Relaxed structures from a DFT study of interstitial F at the coincidence interface of Al3Sc(111) with N-terminated TiN(111)

They can include metastable forms and reference structures, such as a clean host or a free molecule. Learned potentials proposed many of the starting structures, and made any amorphous part.

A periodic cell (Al54FN48Sc18Ti36), relaxed in r2SCAN with the first 36 atoms held:
157
Lattice="8.6688 5.0049 0 -8.6688 5.0049 0 2.8896 -1.6683 21.8474" pbc="T T T"
Ti 1.438 -0.829 17.757
Ti -2.889 1.67 17.79
Ti -0.014 1.67 17.79
Ti 2.89 1.67 17.79
Ti 5.765 1.67 17.79
Ti -4.341 4.185 17.79
Ti -1.451 4.177 17.757
Ti 1.438 4.185 17.79
Ti 4.328 4.176 17.757
Ti 7.218 4.185 17.79
Ti 0.001 6.675 17.79
Ti 2.876 6.675 17.79
N 0.024 -0.012 19.089
N 2.853 -0.012 19.089
N -1.451 2.543 19.089
N 4.328 2.543 19.089
N -2.866 4.993 19.089
N -0.037 4.993 19.089
N 2.913 4.993 19.089
N 5.742 4.993 19.089
N 1.438 7.548 19.089
N -4.341 2.508 19.23
N 1.438 2.508 19.23
N 7.218 2.508 19.23
Al 1.438 0.788 20.223
Al -5.83 3.368 20.223
Al -2.852 3.368 20.223
Al -0.051 3.368 20.223
Al 2.928 3.368 20.223
Al 5.728 3.368 20.223
Al 8.707 3.368 20.223
Al -1.451 5.793 20.223
Al 4.328 5.793 20.223
Sc -1.451 0.84 20.412
Sc 4.328 0.84 20.412
Sc 1.438 5.845 20.412
Sc -1.453 0.841 0.814
Al 1.437 0.831 0.825
Al -5.795 3.349 0.824
Al -2.888 3.349 0.826
Al -0.013 3.348 0.827
Al 2.891 3.35 0.826
Al 5.764 3.35 0.825
Sc -4.341 5.847 0.801
Al -1.45 5.836 0.826
Sc 1.438 5.846 0.815
Al 4.328 5.839 0.828
Al -0.001 8.352 0.829
Al -2.889 1.674 3.195
Al -0.012 1.67 3.194
Al 2.877 1.679 3.165
Al -4.342 4.171 3.165
Sc -1.438 4.17 3.158
Al 1.44 4.185 3.196
Sc 4.328 4.192 3.157
Al 7.214 4.186 3.195
Al -2.891 6.683 3.164
Al -0.001 6.675 3.195
Al 2.877 6.679 3.195
Sc 1.425 9.175 3.157
Al -1.443 2.502 5.545
Al 4.327 2.551 5.455
Al -5.819 4.993 5.456
Al -2.862 4.993 5.455
Al 0.006 5.01 5.545
Al 2.879 5.024 5.545
Al 5.776 5.025 5.545
Al 8.65 5.011 5.544
Al 1.431 7.507 5.545
Sc -4.34 2.523 5.576
Sc 1.448 2.505 5.575
Sc -1.461 7.51 5.575
Sc -4.339 5.848 7.61
Sc -1.45 0.843 7.935
Al 1.45 0.854 7.941
Al -5.769 3.349 7.943
Al -2.912 3.348 7.942
Al 0.003 3.339 7.927
Al 2.878 3.329 7.944
Al 5.779 3.33 7.945
Sc 1.439 5.848 7.936
Al -1.462 5.859 7.941
Al 4.329 5.859 7.927
Al -0.014 8.345 7.926
F -4.342 5.848 9.646
Sc -1.431 4.168 10.215
Sc 4.328 4.203 10.214
Sc 1.419 9.175 10.215
Al -2.845 1.648 10.4
Al -0.056 1.647 10.399
Al 2.813 1.717 10.45
Al -4.341 4.099 10.45
Al 1.439 4.239 10.399
Al 7.216 4.239 10.399
Al -2.826 6.723 10.448
Al 0.045 6.652 10.4
Al 2.833 6.654 10.399
N 7.253 2.532 11.45
N -0.039 0.031 11.543
N 2.911 0.025 11.496
N -1.454 2.473 11.542
N 1.404 2.533 11.451
N 4.328 2.48 11.496
N -2.924 5.029 11.495
N 0.026 5.037 11.542
N 2.847 5.031 11.543
N 5.809 5.031 11.542
N 1.442 7.478 11.543
N 4.328 7.477 11.452
Ti 1.436 0.827 12.844
Ti 4.328 0.842 12.845
Ti -5.8 3.349 12.845
Ti -2.882 3.35 12.843
Ti -0.011 3.346 12.845
Ti 8.667 3.347 12.843
Ti 2.895 3.353 12.843
Ti 5.761 3.353 12.844
Ti -1.45 5.832 12.844
Ti 4.328 5.841 12.845
Ti -1.452 0.842 12.872
Ti 1.437 5.846 12.872
N 1.437 -0.828 14.062
N -2.902 1.678 14.076
N -0.002 1.678 14.075
N 2.878 1.677 14.066
N 5.776 1.677 14.066
N -4.341 4.173 14.066
N -1.451 4.178 14.062
N 1.438 4.172 14.076
N 4.327 4.178 14.062
N 7.217 4.171 14.076
N -0.012 6.683 14.076
N 2.888 6.684 14.076
Ti -0.004 0.007 15.317
Ti 2.887 0.009 15.311
Ti -4.341 2.509 15.316
Ti -1.453 2.511 15.317
Ti 1.438 2.51 15.316
Ti 4.328 2.505 15.31
Ti 7.217 2.509 15.316
Ti -2.9 5.014 15.31
Ti -0.009 5.012 15.317
Ti 2.884 5.01 15.317
Ti 5.772 5.009 15.317
Ti 1.44 7.516 15.317
N -1.451 0.841 16.571
N 1.44 0.847 16.557
N 4.328 0.841 16.572
N -5.779 3.341 16.557
N -2.902 3.342 16.557
N 0 3.339 16.558
N 2.879 3.339 16.557
N 5.778 3.338 16.557
N 8.656 3.339 16.558
N 1.439 5.845 16.571
N -1.453 5.852 16.557
N 4.328 5.853 16.558

A periodic cell (Al54FN48Sc18Ti36), relaxed in r2SCAN with the first 36 atoms held:
157
Lattice="8.6688 5.0049 0 -8.6688 5.0049 0 2.8896 -1.6683 21.8474" pbc="T T T"
Ti 1.438 -0.829 17.757
Ti -2.889 1.67 17.79
Ti -0.014 1.67 17.79
Ti 2.89 1.67 17.79
Ti 5.765 1.67 17.79
Ti -4.341 4.185 17.79
Ti -1.451 4.177 17.757
Ti 1.438 4.185 17.79
Ti 4.328 4.176 17.757
Ti 7.218 4.185 17.79
Ti 0.001 6.675 17.79
Ti 2.876 6.675 17.79
N 0.024 -0.012 19.089
N 2.853 -0.012 19.089
N -1.451 2.543 19.089
N 4.328 2.543 19.089
N -2.866 4.993 19.089
N -0.037 4.993 19.089
N 2.913 4.993 19.089
N 5.742 4.993 19.089
N 1.438 7.548 19.089
N -4.341 2.508 19.23
N 1.438 2.508 19.23
N 7.218 2.508 19.23
Al 1.438 0.788 20.223
Al -5.83 3.368 20.223
Al -2.852 3.368 20.223
Al -0.051 3.368 20.223
Al 2.928 3.368 20.223
Al 5.728 3.368 20.223
Al 8.707 3.368 20.223
Al -1.451 5.793 20.223
Al 4.328 5.793 20.223
Sc -1.451 0.84 20.412
Sc 4.328 0.84 20.412
Sc 1.438 5.845 20.412
Al 1.438 0.823 0.825
Al -2.884 3.343 0.829
Al -0.02 3.347 0.826
Al 2.895 3.346 0.828
Al 5.758 3.343 0.826
Sc -4.342 5.839 0.812
Al -1.452 5.829 0.829
Sc 1.437 5.838 0.815
Al 4.327 5.83 0.83
Sc 7.216 5.84 0.812
Al 0.003 8.347 0.828
Al 2.873 8.346 0.827
Al -0.012 1.663 3.182
Al 2.888 1.663 3.182
Al -4.337 4.16 3.176
Sc -1.45 4.168 3.173
Al 1.437 4.173 3.189
Sc 4.325 4.169 3.174
Al 7.211 4.16 3.177
Al -2.903 6.665 3.192
Al -0.001 6.666 3.196
Al 2.876 6.666 3.195
Al 5.779 6.665 3.193
Sc 1.438 9.166 3.156
Al -1.456 2.504 5.541
Sc 1.439 2.5 5.544
Al 4.333 2.504 5.539
Al -5.731 5.002 5.471
Al -2.891 4.999 5.539
Al 0.006 5.005 5.545
Al 2.869 5.006 5.545
Al 5.767 4.999 5.54
Al 8.607 5.002 5.472
Sc -1.453 7.498 5.563
Al 1.438 7.514 5.553
Sc 4.33 7.499 5.564
Al 1.438 0.668 7.607
Al -5.762 3.329 7.923
Al -2.909 3.331 7.922
Al -0.008 3.311 7.914
Al 2.885 3.312 7.912
Al 5.787 3.331 7.925
Sc -4.287 5.836 7.903
Al -1.443 5.832 7.912
Sc 1.439 5.832 7.943
Al 4.319 5.833 7.913
Sc 7.164 5.836 7.903
Al -0.029 8.334 7.921
F 1.44 1.08 9.491
Sc -1.453 4.172 10.194
Sc 4.329 4.172 10.195
Sc 1.437 9.096 10.23
Al -4.341 4.238 10.385
Al 1.437 4.216 10.411
Al 7.217 4.239 10.385
Al 0.03 6.633 10.394
Al 2.848 6.633 10.393
Al -2.923 6.659 10.389
Al 5.8 6.658 10.391
Al -0.104 1.694 10.476
Al 2.981 1.693 10.478
N -4.345 2.517 11.386
N 7.223 2.517 11.386
N -0.034 0.031 11.519
N 2.911 0.031 11.517
N 1.439 2.535 11.461
N -2.929 5.034 11.53
N 0.022 5.028 11.537
N 2.855 5.028 11.538
N 5.806 5.034 11.53
N 1.439 7.463 11.54
N -1.473 2.487 11.559
N 4.351 2.486 11.56
Ti 1.438 0.828 12.835
Ti -5.783 3.349 12.84
Ti 8.659 3.349 12.838
Ti -2.893 3.352 12.834
Ti 5.772 3.352 12.834
Ti -1.453 5.841 12.828
Ti 4.329 5.841 12.829
Ti 4.334 0.841 12.874
Ti -0.018 3.361 12.853
Ti 2.894 3.362 12.852
Ti 7.211 5.845 12.874
Ti 1.438 5.853 12.867
N 1.438 -0.828 14.055
N -2.903 1.681 14.071
N -0.001 1.681 14.071
N 2.877 1.68 14.071
N 5.779 1.681 14.071
N -4.343 4.173 14.072
N -1.457 4.183 14.06
N 1.438 4.173 14.075
N 4.333 4.183 14.059
N 7.219 4.173 14.072
N -0.013 6.685 14.068
N 2.889 6.685 14.068
Ti -0.006 0.008 15.314
Ti 2.882 0.009 15.315
Ti -4.342 2.511 15.315
Ti -1.452 2.511 15.317
Ti 1.438 2.508 15.316
Ti 4.329 2.511 15.316
Ti 7.219 2.511 15.314
Ti -2.895 5.011 15.311
Ti -0.006 5.016 15.316
Ti 2.883 5.016 15.317
Ti 5.772 5.011 15.311
Ti 1.439 7.518 15.309
N -1.451 0.841 16.57
N 1.438 0.848 16.558
N 4.328 0.84 16.571
N -5.78 3.34 16.557
N -2.903 3.341 16.558
N -0.001 3.341 16.557
N 2.878 3.341 16.557
N 5.78 3.341 16.558
N 8.657 3.34 16.556
N 1.439 5.849 16.571
N -1.452 5.854 16.557
N 4.33 5.854 16.557

A periodic cell (Al54FN48Sc18Ti36), relaxed in r2SCAN with the first 36 atoms held:
157
Lattice="8.6688 5.0049 0 -8.6688 5.0049 0 2.8896 -1.6683 21.8474" pbc="T T T"
Ti 1.438 -0.829 17.757
Ti -2.889 1.67 17.79
Ti -0.014 1.67 17.79
Ti 2.89 1.67 17.79
Ti 5.765 1.67 17.79
Ti -4.341 4.185 17.79
Ti -1.451 4.177 17.757
Ti 1.438 4.185 17.79
Ti 4.328 4.176 17.757
Ti 7.218 4.185 17.79
Ti 0.001 6.675 17.79
Ti 2.876 6.675 17.79
N 0.024 -0.012 19.089
N 2.853 -0.012 19.089
N -1.451 2.543 19.089
N 4.328 2.543 19.089
N -2.866 4.993 19.089
N -0.037 4.993 19.089
N 2.913 4.993 19.089
N 5.742 4.993 19.089
N 1.438 7.548 19.089
N -4.341 2.508 19.23
N 1.438 2.508 19.23
N 7.218 2.508 19.23
Al 1.438 0.788 20.223
Al -5.83 3.368 20.223
Al -2.852 3.368 20.223
Al -0.051 3.368 20.223
Al 2.928 3.368 20.223
Al 5.728 3.368 20.223
Al 8.707 3.368 20.223
Al -1.451 5.793 20.223
Al 4.328 5.793 20.223
Sc -1.451 0.84 20.412
Sc 4.328 0.84 20.412
Sc 1.438 5.845 20.412
Sc -1.455 0.842 0.819
Al 1.435 0.83 0.832
Al -5.797 3.349 0.833
Al -2.889 3.349 0.829
Al -0.018 3.348 0.83
Al 2.895 3.349 0.828
Al 5.76 3.348 0.831
Sc -4.344 5.843 0.819
Al -1.454 5.834 0.831
Sc 1.438 5.847 0.808
Al 4.326 5.835 0.835
Al 0.002 8.358 0.828
Al -0.024 1.67 3.204
Al 2.882 1.669 3.191
Al -4.346 4.176 3.2
Sc -1.466 4.168 3.172
Al 1.435 4.173 3.173
Sc 4.323 4.172 3.179
Al 7.21 4.179 3.192
Al -2.91 6.667 3.205
Al -0.013 6.68 3.172
Al 2.866 6.671 3.196
Al 5.769 6.677 3.2
Sc 1.432 9.181 3.178
Al 0.041 5.039 5.414
Al 4.317 2.491 5.541
Al -5.771 5.007 5.533
Al 2.875 5.009 5.545
Al 5.775 5.027 5.534
Al 8.64 5.012 5.542
Al 1.431 7.511 5.543
Al -1.445 2.533 5.595
Sc 1.444 2.498 5.568
Al -2.874 5.006 5.596
Sc -1.46 7.526 5.568
Sc 4.313 7.507 5.572
Al 1.461 0.727 7.882
Al 2.868 3.331 7.937
Al 5.685 3.42 7.884
Sc -4.38 5.834 7.944
Al 4.293 5.847 7.931
Sc 7.187 5.817 7.944
Sc 1.457 5.857 7.911
Al -0.024 8.341 7.936
Al 2.866 8.319 7.931
Al 0.189 3.017 8.017
Al -3.039 3.261 7.957
Al -1.639 6.178 8.017
F -0.509 4.722 8.184
Sc -7.232 4.185 10.227
Sc -1.446 4.183 10.21
Sc 4.332 4.176 10.227
Al -2.849 1.644 10.4
Al 2.941 1.648 10.406
Al -0.045 1.675 10.404
Al -4.345 4.236 10.401
Al 1.451 4.196 10.43
Al 7.221 4.243 10.405
Al -2.917 6.648 10.404
Al 0.014 6.684 10.43
Al 2.831 6.651 10.38
N -4.343 2.511 11.374
N 1.453 2.496 11.432
N 7.211 2.533 11.431
N -0.035 0.038 11.534
N 2.916 0.025 11.535
N -1.456 2.486 11.523
N 4.34 2.472 11.534
N -2.92 5.022 11.525
N 0.023 5.03 11.526
N 2.851 5.029 11.526
N 5.803 5.033 11.535
N 1.436 7.481 11.524
Ti 1.442 0.833 12.839
Ti -5.79 3.344 12.832
Ti -2.893 3.345 12.831
Ti -0.015 3.349 12.84
Ti 2.898 3.343 12.841
Ti 5.769 3.351 12.84
Ti 8.669 3.357 12.84
Ti -1.451 5.837 12.84
Ti 4.325 5.842 12.832
Ti -1.449 0.841 12.867
Ti 4.328 0.844 12.867
Ti 1.434 5.844 12.861
N 1.44 -0.828 14.057
N -2.901 1.68 14.067
N 0 1.679 14.07
N 2.88 1.679 14.073
N 5.779 1.679 14.071
N -4.34 4.171 14.067
N -1.453 4.177 14.055
N 1.438 4.171 14.07
N 4.328 4.18 14.057
N 7.219 4.173 14.073
N -0.012 6.684 14.069
N 2.888 6.683 14.067
Ti -0.005 0.008 15.317
Ti 2.885 0.005 15.31
Ti -4.341 2.509 15.312
Ti -1.453 2.511 15.312
Ti 1.439 2.51 15.313
Ti 4.33 2.509 15.318
Ti 7.219 2.51 15.312
Ti -2.896 5.01 15.311
Ti -0.006 5.012 15.317
Ti 2.883 5.013 15.309
Ti 5.772 5.014 15.31
Ti 1.439 7.514 15.309
N -1.451 0.841 16.57
N 1.441 0.847 16.557
N 4.329 0.84 16.57
N -5.78 3.339 16.555
N -2.902 3.339 16.556
N -0.001 3.339 16.555
N 2.878 3.341 16.556
N 5.78 3.341 16.557
N 8.658 3.339 16.556
N 1.439 5.846 16.57
N -1.452 5.853 16.555
N 4.328 5.853 16.555

A periodic cell (Al54FN48Sc18Ti36), relaxed in r2SCAN with the first 36 atoms held:
157
Lattice="8.6688 5.0049 0 -8.6688 5.0049 0 2.8896 -1.6683 21.8474" pbc="T T T"
Ti 1.438 -0.829 17.757
Ti -2.889 1.67 17.79
Ti -0.014 1.67 17.79
Ti 2.89 1.67 17.79
Ti 5.765 1.67 17.79
Ti -4.341 4.185 17.79
Ti -1.451 4.177 17.757
Ti 1.438 4.185 17.79
Ti 4.328 4.176 17.757
Ti 7.218 4.185 17.79
Ti 0.001 6.675 17.79
Ti 2.876 6.675 17.79
N 0.024 -0.012 19.089
N 2.853 -0.012 19.089
N -1.451 2.543 19.089
N 4.328 2.543 19.089
N -2.866 4.993 19.089
N -0.037 4.993 19.089
N 2.913 4.993 19.089
N 5.742 4.993 19.089
N 1.438 7.548 19.089
N -4.341 2.508 19.23
N 1.438 2.508 19.23
N 7.218 2.508 19.23
Al 1.438 0.788 20.223
Al -5.83 3.368 20.223
Al -2.852 3.368 20.223
Al -0.051 3.368 20.223
Al 2.928 3.368 20.223
Al 5.728 3.368 20.223
Al 8.707 3.368 20.223
Al -1.451 5.793 20.223
Al 4.328 5.793 20.223
Sc -1.451 0.84 20.412
Sc 4.328 0.84 20.412
Sc 1.438 5.845 20.412
Al 1.435 0.82 0.825
Al -2.889 3.342 0.835
Al -0.017 3.344 0.831
Al 2.892 3.346 0.827
Al 5.762 3.346 0.826
Sc -4.342 5.835 0.806
Al -1.448 5.823 0.824
Sc 1.44 5.84 0.816
Al 4.328 5.831 0.829
Sc 7.215 5.841 0.816
Al 0.005 8.349 0.832
Al 2.875 8.346 0.834
Al -0.022 1.663 3.189
Al 2.859 1.664 3.154
Al -4.342 4.178 3.204
Sc -1.455 4.169 3.181
Al 1.435 4.183 3.193
Sc 4.327 4.169 3.172
Al 7.22 4.183 3.191
Al -2.872 6.669 3.153
Al 0.009 6.667 3.19
Al 2.886 6.667 3.199
Al 5.77 6.667 3.199
Sc 1.441 9.174 3.182
Al 4.327 2.406 5.356
Al -0.012 0.006 5.541
Al -1.465 2.479 5.539
Sc 1.387 2.502 5.544
Al -0.002 5.01 5.541
Sc -1.4 7.507 5.544
Al 1.452 7.483 5.539
Al -5.782 5.016 5.559
Al -2.9 5.016 5.559
Al 2.869 4.986 5.551
Al 5.785 4.988 5.551
Sc 4.328 7.497 5.582
F 4.333 2.783 7.298
Al 1.432 0.845 7.922
Al -2.914 3.292 7.945
Al -0.071 3.34 7.909
Al -1.444 5.849 7.923
Sc 1.436 5.839 7.938
Sc 7.22 5.838 7.937
Al 4.327 5.861 7.943
Al 0.06 8.347 7.905
Al 2.902 8.298 7.947
Sc -4.34 5.715 7.994
Al 2.617 3.319 8.074
Al 6.042 3.319 8.078
Sc -7.217 4.189 10.219
Sc -1.467 4.189 10.219
Sc 4.327 4.195 10.262
Al -2.85 1.656 10.402
Al -0.048 1.656 10.391
Al 2.934 1.663 10.396
Al -4.342 4.229 10.416
Al 1.43 4.236 10.419
Al 7.224 4.237 10.42
Al -2.947 6.668 10.395
Al 0.034 6.659 10.393
Al 2.836 6.661 10.4
N -4.341 2.513 11.398
N 1.435 2.514 11.399
N 7.221 2.514 11.398
N -0.034 0.029 11.528
N 2.913 0.034 11.544
N -1.453 2.479 11.528
N 4.328 2.481 11.549
N -2.928 5.038 11.544
N 0.021 5.034 11.529
N 2.85 5.037 11.54
N 5.805 5.037 11.539
N 1.439 7.484 11.528
Ti 1.437 0.835 12.837
Ti -0.015 3.347 12.833
Ti 2.888 3.348 12.842
Ti 5.769 3.347 12.842
Ti 8.671 3.347 12.833
Ti -5.796 3.351 12.835
Ti -2.886 3.351 12.835
Ti -1.451 5.84 12.836
Ti 4.327 5.847 12.846
Ti -1.45 0.845 12.867
Ti 4.328 0.841 12.87
Ti 1.436 5.85 12.867
N 1.438 -0.826 14.056
N -2.901 1.68 14.071
N -0.001 1.681 14.069
N 2.877 1.679 14.072
N 5.778 1.679 14.072
N -4.341 4.171 14.072
N -1.451 4.179 14.056
N 1.436 4.173 14.07
N 4.328 4.179 14.057
N 7.219 4.173 14.07
N -0.013 6.686 14.07
N 2.887 6.685 14.071
Ti -0.007 0.008 15.312
Ti 2.882 0.008 15.313
Ti -4.341 2.511 15.313
Ti -1.452 2.509 15.312
Ti 1.438 2.511 15.313
Ti 4.328 2.511 15.316
Ti 7.218 2.511 15.314
Ti -2.895 5.013 15.314
Ti -0.007 5.013 15.311
Ti 2.882 5.013 15.316
Ti 5.773 5.013 15.315
Ti 1.439 7.514 15.312
N -1.451 0.841 16.571
N 1.438 0.848 16.556
N 4.328 0.84 16.571
N -5.78 3.34 16.556
N -2.902 3.34 16.556
N -0.002 3.34 16.556
N 2.877 3.34 16.557
N 5.779 3.34 16.557
N 8.657 3.34 16.556
N 1.438 5.846 16.57
N -1.45 5.853 16.556
N 4.328 5.853 16.556

A periodic cell (Al54FN48Sc18Ti36), relaxed in r2SCAN with the first 36 atoms held:
157
Lattice="8.6688 5.0049 0 -8.6688 5.0049 0 2.8896 -1.6683 21.8474" pbc="T T T"
Ti 1.438 -0.829 17.757
Ti -2.889 1.67 17.79
Ti -0.014 1.67 17.79
Ti 2.89 1.67 17.79
Ti 5.765 1.67 17.79
Ti -4.341 4.185 17.79
Ti -1.451 4.177 17.757
Ti 1.438 4.185 17.79
Ti 4.328 4.176 17.757
Ti 7.218 4.185 17.79
Ti 0.001 6.675 17.79
Ti 2.876 6.675 17.79
N 0.024 -0.012 19.089
N 2.853 -0.012 19.089
N -1.451 2.543 19.089
N 4.328 2.543 19.089
N -2.866 4.993 19.089
N -0.037 4.993 19.089
N 2.913 4.993 19.089
N 5.742 4.993 19.089
N 1.438 7.548 19.089
N -4.341 2.508 19.23
N 1.438 2.508 19.23
N 7.218 2.508 19.23
Al 1.438 0.788 20.223
Al -5.83 3.368 20.223
Al -2.852 3.368 20.223
Al -0.051 3.368 20.223
Al 2.928 3.368 20.223
Al 5.728 3.368 20.223
Al 8.707 3.368 20.223
Al -1.451 5.793 20.223
Al 4.328 5.793 20.223
Sc -1.451 0.84 20.412
Sc 4.328 0.84 20.412
Sc 1.438 5.845 20.412
Sc -1.452 0.841 0.818
Al 1.437 0.83 0.833
Al -2.887 3.35 0.839
Al -0.017 3.35 0.837
Al 5.762 3.348 0.832
Al -5.795 3.35 0.831
Al 2.892 3.35 0.833
Sc -4.343 5.845 0.818
Al -1.452 5.834 0.839
Sc 1.438 5.846 0.817
Al 4.329 5.836 0.833
Al 0.002 8.353 0.834
Al -2.89 1.673 3.204
Al -0.014 1.672 3.202
Al 2.883 1.675 3.197
Sc -7.231 4.177 3.173
Al -4.34 4.184 3.204
Sc -1.452 4.176 3.196
Al 1.437 4.186 3.203
Sc 4.328 4.177 3.174
Al 7.217 4.176 3.197
Al -2.902 6.674 3.203
Al 0 6.674 3.202
Al 2.884 6.681 3.196
Al 4.32 2.505 5.535
Al -5.785 5.022 5.535
Al 2.882 5.022 5.535
Al 5.781 5.008 5.536
Al 8.654 5.008 5.535
Al 1.446 7.51 5.534
Sc -4.332 2.516 5.581
Al -1.451 2.486 5.56
Sc 1.431 2.516 5.581
Al -2.918 5.024 5.561
Al 0.016 5.025 5.56
Sc -1.451 7.505 5.582
Al 1.455 0.802 7.91
Al 2.926 3.35 7.91
Al 5.747 3.379 7.913
Al 4.312 5.808 7.911
Sc 7.218 5.798 7.932
Sc -4.382 5.872 7.933
Sc 1.48 5.871 7.933
Al 0.021 8.383 7.91
Al 2.841 8.355 7.911
Al -3.134 3.206 8.01
Al 0.233 3.202 8.013
Al -1.453 6.126 8.015
F -1.448 4.18 8.108
Sc -7.231 4.179 10.215
Sc 4.327 4.18 10.216
Sc -1.452 4.179 10.263
Al -2.85 1.66 10.389
Al -0.052 1.659 10.388
Al 2.928 1.65 10.398
Al -4.332 4.228 10.389
Al 1.429 4.229 10.389
Al 7.216 4.231 10.398
Al 0.031 6.649 10.389
Al -2.934 6.65 10.388
Al 2.838 6.656 10.396
N -4.346 2.509 11.397
N 1.444 2.51 11.397
N 7.218 2.519 11.397
N -0.038 0.033 11.533
N 2.92 0.023 11.532
N -1.451 2.48 11.544
N 4.334 2.473 11.532
N -2.924 5.03 11.546
N 0.021 5.03 11.545
N 2.847 5.028 11.533
N 5.803 5.038 11.532
N 1.433 7.478 11.533
Ti 1.44 0.833 12.829
Ti -5.794 3.347 12.829
Ti -2.895 3.345 12.838
Ti -0.008 3.345 12.84
Ti 2.892 3.347 12.828
Ti 5.767 3.349 12.829
Ti 8.67 3.35 12.828
Ti -1.452 5.845 12.839
Ti 4.326 5.838 12.829
Ti 4.322 0.845 12.866
Ti 1.443 5.849 12.866
Ti 7.217 5.841 12.866
N 1.438 -0.827 14.052
N -2.901 1.678 14.069
N -0.002 1.678 14.068
N 2.875 1.679 14.068
N 5.777 1.679 14.069
N -4.342 4.172 14.069
N -1.452 4.178 14.054
N 1.439 4.172 14.069
N 4.328 4.178 14.053
N 7.217 4.169 14.068
N -0.012 6.684 14.069
N 2.89 6.685 14.068
Ti -0.006 0.008 15.31
Ti 2.884 0.006 15.31
Ti -4.343 2.508 15.312
Ti -1.452 2.51 15.316
Ti 1.44 2.508 15.312
Ti 4.329 2.509 15.31
Ti 7.218 2.512 15.312
Ti -2.896 5.011 15.315
Ti -0.007 5.011 15.315
Ti 2.882 5.011 15.311
Ti 5.772 5.013 15.31
Ti 1.437 7.514 15.31
N -1.451 0.84 16.57
N 1.439 0.847 16.555
N 4.328 0.841 16.57
N -5.78 3.34 16.555
N -2.903 3.339 16.556
N 0 3.339 16.555
N 2.878 3.34 16.555
N 5.778 3.341 16.555
N 8.657 3.34 16.555
N 1.439 5.846 16.57
N -1.451 5.854 16.555
N 4.328 5.852 16.555

A periodic cell (Al54FN48Sc18Ti36), relaxed in r2SCAN with the first 36 atoms held:
157
Lattice="8.6688 5.0049 0 -8.6688 5.0049 0 2.8896 -1.6683 21.8474" pbc="T T T"
Ti 1.438 -0.829 17.757
Ti -2.889 1.67 17.79
Ti -0.014 1.67 17.79
Ti 2.89 1.67 17.79
Ti 5.765 1.67 17.79
Ti -4.341 4.185 17.79
Ti -1.451 4.177 17.757
Ti 1.438 4.185 17.79
Ti 4.328 4.176 17.757
Ti 7.218 4.185 17.79
Ti 0.001 6.675 17.79
Ti 2.876 6.675 17.79
N 0.024 -0.012 19.089
N 2.853 -0.012 19.089
N -1.451 2.543 19.089
N 4.328 2.543 19.089
N -2.866 4.993 19.089
N -0.037 4.993 19.089
N 2.913 4.993 19.089
N 5.742 4.993 19.089
N 1.438 7.548 19.089
N -4.341 2.508 19.23
N 1.438 2.508 19.23
N 7.218 2.508 19.23
Al 1.438 0.788 20.223
Al -5.83 3.368 20.223
Al -2.852 3.368 20.223
Al -0.051 3.368 20.223
Al 2.928 3.368 20.223
Al 5.728 3.368 20.223
Al 8.707 3.368 20.223
Al -1.451 5.793 20.223
Al 4.328 5.793 20.223
Sc -1.451 0.84 20.412
Sc 4.328 0.84 20.412
Sc 1.438 5.845 20.412
Sc -1.455 0.84 0.815
Al 1.439 0.816 0.819
Al -5.795 3.349 0.832
Al -2.889 3.349 0.834
Al 5.764 3.349 0.832
Al -0.029 3.357 0.817
Al 2.904 3.358 0.819
Sc -4.339 5.844 0.814
Al -1.452 5.837 0.834
Al 4.327 5.837 0.834
Sc 1.437 5.851 0.814
Al 0.002 8.354 0.834
Al -0.018 1.669 3.156
Al 2.895 1.668 3.157
Sc -7.23 4.18 3.185
Al -4.336 4.18 3.198
Sc -1.449 4.176 3.186
Al 1.438 4.192 3.157
Sc 4.326 4.177 3.186
Al 7.212 4.181 3.198
Al -2.896 6.675 3.196
Al -0.001 6.684 3.197
Al 2.878 6.684 3.196
Al 5.774 6.674 3.197
Sc 1.44 2.513 5.406
Al -0.018 0.019 5.561
Sc -4.341 2.511 5.575
Al -1.447 2.496 5.56
Al 4.324 2.497 5.561
Al -5.775 5.024 5.56
Al -2.89 5.009 5.563
Al 0.008 5.016 5.561
Al 2.869 5.016 5.561
Al 5.767 5.01 5.564
Sc -1.451 7.516 5.575
Al 1.439 7.524 5.561
F 1.434 2.508 7.603
Al 1.439 0.603 7.892
Al -2.938 3.338 7.947
Al 5.817 3.338 7.948
Al -0.215 3.466 7.89
Al 3.091 3.465 7.889
Al -1.463 5.89 7.949
Al 4.343 5.889 7.948
Al -0.034 8.318 7.947
Sc -4.302 5.829 7.966
Sc 7.181 5.827 7.966
Sc 1.441 5.891 7.964
Al 2.914 8.318 7.951
Sc -1.459 4.184 10.218
Sc 4.336 4.184 10.218
Sc 1.438 9.176 10.219
Al -2.855 1.649 10.412
Al -0.059 1.647 10.39
Al 2.937 1.646 10.391
Al -4.338 4.231 10.411
Al 1.439 4.242 10.391
Al 7.213 4.231 10.412
Al -2.937 6.654 10.411
Al 0.04 6.659 10.412
Al 2.838 6.66 10.41
N -4.341 2.513 11.405
N 1.439 2.513 11.366
N 7.218 2.513 11.405
N -0.039 0.026 11.537
N 2.916 0.026 11.536
N -1.453 2.476 11.536
N 4.331 2.476 11.536
N 0.024 5.034 11.535
N 2.853 5.034 11.536
N -2.927 5.031 11.551
N 5.804 5.032 11.551
N 1.438 7.482 11.551
Ti 1.438 0.835 12.828
Ti -5.792 3.348 12.839
Ti -2.888 3.348 12.838
Ti -0.012 3.348 12.828
Ti 2.889 3.348 12.827
Ti 5.765 3.348 12.84
Ti 8.669 3.349 12.839
Ti -1.452 5.838 12.839
Ti 4.327 5.838 12.84
Ti -1.45 0.843 12.872
Ti 4.326 0.843 12.871
Ti 1.438 5.845 12.871
N 1.438 -0.825 14.056
N -2.902 1.678 14.071
N 0.001 1.68 14.068
N 2.876 1.68 14.068
N 5.778 1.679 14.071
N -4.341 4.172 14.072
N -1.45 4.177 14.056
N 1.438 4.17 14.068
N 4.326 4.177 14.056
N 7.217 4.171 14.071
N -0.012 6.684 14.071
N 2.888 6.683 14.071
Ti -0.006 0.008 15.313
Ti 2.882 0.008 15.313
Ti -4.341 2.509 15.314
Ti -1.45 2.51 15.312
Ti 1.438 2.51 15.311
Ti 4.327 2.51 15.312
Ti 7.218 2.51 15.314
Ti -2.897 5.013 15.315
Ti -0.006 5.011 15.312
Ti 2.883 5.011 15.312
Ti 5.774 5.012 15.315
Ti 1.439 7.514 15.315
N -1.45 0.841 16.571
N 1.439 0.849 16.556
N 4.328 0.841 16.57
N -5.779 3.341 16.557
N -2.901 3.34 16.557
N 0 3.34 16.556
N 2.877 3.339 16.556
N 5.778 3.339 16.557
N 8.657 3.34 16.556
N 1.439 5.845 16.57
N -1.45 5.853 16.556
N 4.327 5.853 16.556
